Relaxed structures from a DFT study of the reaction Si-H* + Hf(NEtMe)4 → Si-Hf(NEtMe)3* + HNEtMe (ligand exchange on a hydrogen-ended surface) on Si(111), with one H on each top Si atom

They can include metastable forms and reference structures, such as a clean host or a free molecule. Learned potentials proposed many of the starting structures, and made any amorphous part.

A slab (C9H41HfN3Si54), relaxed in r2SCAN+rVV10 with the first 27 atoms held:
108
Lattice="11.531 0 0 -5.7655 9.9861 0 0 0 30" pbc="T T F"
H 1.922 1.11 6
H 5.766 1.11 6
H 9.609 1.11 6
H 0 4.438 6
H 3.844 4.438 6
H 7.687 4.438 6
H -1.922 7.767 6
H 1.922 7.767 6
H 5.766 7.767 6
Si 1.922 1.11 7.496
Si 5.766 1.11 7.496
Si 9.609 1.11 7.496
Si 0 4.438 7.496
Si 3.844 4.438 7.496
Si 7.687 4.438 7.496
Si -1.922 7.767 7.496
Si 1.922 7.767 7.496
Si 5.766 7.767 7.496
Si 0 0 8.28
Si 3.844 0 8.28
Si 7.687 0 8.28
Si -1.922 3.329 8.28
Si 1.922 3.329 8.28
Si 5.766 3.329 8.28
Si -3.844 6.658 8.28
Si 0 6.658 8.28
Si 3.844 6.658 8.28
Si 0.003 0.002 10.63
Si 3.841 0.002 10.629
Si 7.686 0.013 10.626
Si 1.922 3.326 10.63
Si 5.768 3.333 10.632
Si 9.605 3.329 10.632
Si -3.841 6.654 10.632
Si -0.01 6.651 10.626
Si 3.855 6.653 10.626
Si -0.001 2.221 11.422
Si 3.847 2.22 11.421
Si 7.685 2.228 11.437
Si -1.927 5.541 11.437
Si 5.776 5.546 11.437
Si 1.924 5.552 11.389
Si -3.844 8.874 11.421
Si 0.004 8.874 11.389
Si 3.84 8.875 11.389
Si 1.928 5.552 13.729
Si 0.003 8.87 13.729
Si 3.839 8.879 13.729
Si -0.002 2.221 13.779
Si 3.848 2.22 13.778
Si 7.683 2.276 13.797
Si -1.967 5.515 13.798
Si 5.818 5.524 13.797
Si -3.843 8.873 13.778
Si 1.923 1.109 14.535
Si 5.779 1.095 14.505
Si 9.592 1.105 14.501
Si 0.008 4.456 14.505
Si 3.851 4.456 14.5
Si -1.908 7.754 14.5
Si 1.924 7.766 14.498
Si 5.748 7.764 14.504
Si 7.689 4.438 14.755
H 5.768 1.019 16.002
H 9.599 1.038 15.993
H 1.924 1.109 16.036
H 0.082 4.485 16.001
H 3.79 4.483 15.993
H -1.853 7.794 15.993
H 1.924 7.766 15.998
H 5.688 7.812 16.001
H -0.981 2.268 17.472
H 4.376 3.047 17.479
H -1.323 3.971 17.546
Hf 7.689 4.441 17.549
H -3.39 8.009 17.478
H 6.023 2.492 17.559
H 6.836 6.861 17.551
H 8.922 0.676 18.117
N 8.617 2.755 18.145
C -1.48 3.026 18.092
C 5.282 3.104 18.099
N 5.764 4.482 18.142
H 3.808 5.251 18.116
N -2.842 6.088 18.138
C -3.796 7.194 18.095
H -1.2 7.398 18.112
H 7.272 1.18 18.487
H -0.801 5.715 18.46
H 5.067 6.437 18.462
C 8.32 1.429 18.644
C 4.764 5.406 18.635
C -1.543 6.493 18.632
H 4.734 1.427 19.35
H 0.254 3.396 19.329
H 6.557 8.507 19.346
C 5.015 2.477 19.462
C -0.795 3.115 19.45
C -4.209 7.736 19.459
H 8.529 1.331 19.716
H 4.581 5.288 19.71
H -1.555 6.712 19.707
H -0.822 2.156 19.968
H 4.196 2.985 19.975
H -3.36 8.185 19.976
H 5.903 2.534 20.096
H -1.284 3.859 20.083
H 6.922 6.937 20.087

A slab (C9H41HfN3Si54), relaxed in r2SCAN+rVV10 with the first 27 atoms held:
108
Lattice="11.531 0 0 -5.7655 9.9861 0 0 0 30" pbc="T T F"
H 1.922 1.11 6
H 5.766 1.11 6
H 9.609 1.11 6
H 0 4.438 6
H 3.844 4.438 6
H 7.687 4.438 6
H -1.922 7.767 6
H 1.922 7.767 6
H 5.766 7.767 6
Si 1.922 1.11 7.496
Si 5.766 1.11 7.496
Si 9.609 1.11 7.496
Si 0 4.438 7.496
Si 3.844 4.438 7.496
Si 7.687 4.438 7.496
Si -1.922 7.767 7.496
Si 1.922 7.767 7.496
Si 5.766 7.767 7.496
Si 0 0 8.28
Si 3.844 0 8.28
Si 7.687 0 8.28
Si -1.922 3.329 8.28
Si 1.922 3.329 8.28
Si 5.766 3.329 8.28
Si -3.844 6.658 8.28
Si 0 6.658 8.28
Si 3.844 6.658 8.28
Si 0.005 0.001 10.63
Si 3.84 0.002 10.629
Si 7.694 0.024 10.628
Si 1.924 3.323 10.63
Si 5.77 3.329 10.634
Si 9.604 3.328 10.634
Si -0.013 6.649 10.621
Si -3.842 6.654 10.632
Si 3.852 6.653 10.625
Si -0.001 2.22 11.421
Si 3.849 2.219 11.428
Si -1.929 5.538 11.437
Si 5.774 5.543 11.427
Si 1.919 5.551 11.383
Si -3.843 8.873 11.427
Si 0.011 8.876 11.363
Si 3.842 8.876 11.391
Si 7.687 2.239 11.465
Si 1.916 5.553 13.72
Si 0.015 8.873 13.69
Si 3.841 8.877 13.732
Si 0 2.22 13.778
Si 3.852 2.217 13.789
Si 7.685 2.293 13.841
Si -1.975 5.518 13.797
Si 5.811 5.52 13.783
Si -3.839 8.869 13.787
Si 1.923 1.108 14.538
Si 5.785 1.079 14.504
Si 9.599 1.102 14.511
Si 0 4.454 14.506
Si 3.838 4.462 14.491
Si -1.884 7.759 14.471
Si 1.92 7.766 14.488
Si 5.749 7.751 14.501
Si 7.677 4.475 14.799
H 5.778 0.938 15.992
H 9.632 1.015 16.003
H 1.917 1.113 16.039
H 0.071 4.475 16.005
H 3.76 4.523 15.982
H 5.685 7.743 16
H -1.775 7.797 15.952
H 1.902 7.77 15.987
H 5.467 3.159 16.746
H -1.574 3.589 17.198
H -4.446 8.02 17.511
H -2.825 8.7 17.459
Hf 7.561 4.981 17.616
H 4.375 2.186 17.704
H 9.609 1.995 17.814
C 5.191 2.906 17.775
N -2.906 6.655 17.976
H -0.969 7.45 17.978
C -3.47 7.996 18
C 9.739 3.04 18.128
H 3.803 4.506 18.124
H -1.052 5.708 18.116
H 6.041 2.403 18.241
H 0.318 2.846 18.513
C 4.759 4.145 18.533
N 5.74 5.217 18.468
C -1.528 6.632 18.456
H 4.362 6.811 18.632
N 8.483 3.541 18.673
H -3.596 8.377 19.022
C -0.586 3.125 19.059
C 5.236 6.396 19.152
H 5.994 7.174 19.216
H -0.452 4.132 19.457
H 4.56 3.888 19.586
H 7.987 1.761 19.7
H -0.688 2.439 19.901
C 8.05 2.847 19.867
C -1.406 6.741 19.972
H 7.066 3.205 20.174
H 4.926 6.149 20.176
H -0.359 6.689 20.28
H -1.812 7.685 20.34
H -1.95 5.923 20.451
H 8.735 3.01 20.708
